Relaxed crystal structures

Ag3BiTe4 (C2/m), relaxed in r2SCAN+rVV10:
{"group": "C2/m", "cell": {"a": 26.516, "b": 4.664, "c": 7.688, "beta": 101.07}, "sites": [["Ag", "4i", 0.124, 0, 0.8108], ["Ag", "4i", 0.1532, 0, 0.2347], ["Ag", "4i", 0.3147, 0, 0.218], ["Bi", "2a", 0, 0, 0], ["Bi", "2d", 0, 0.5, 0.5], ["Te", "4i", 0.0666, 0, 0.387], ["Te", "4i", 0.2065, 0, 0.6197], ["Te", "4i", 0.3031, 0, 0.8497], ["Te", "4i", 0.4322, 0, 0.1161]]}
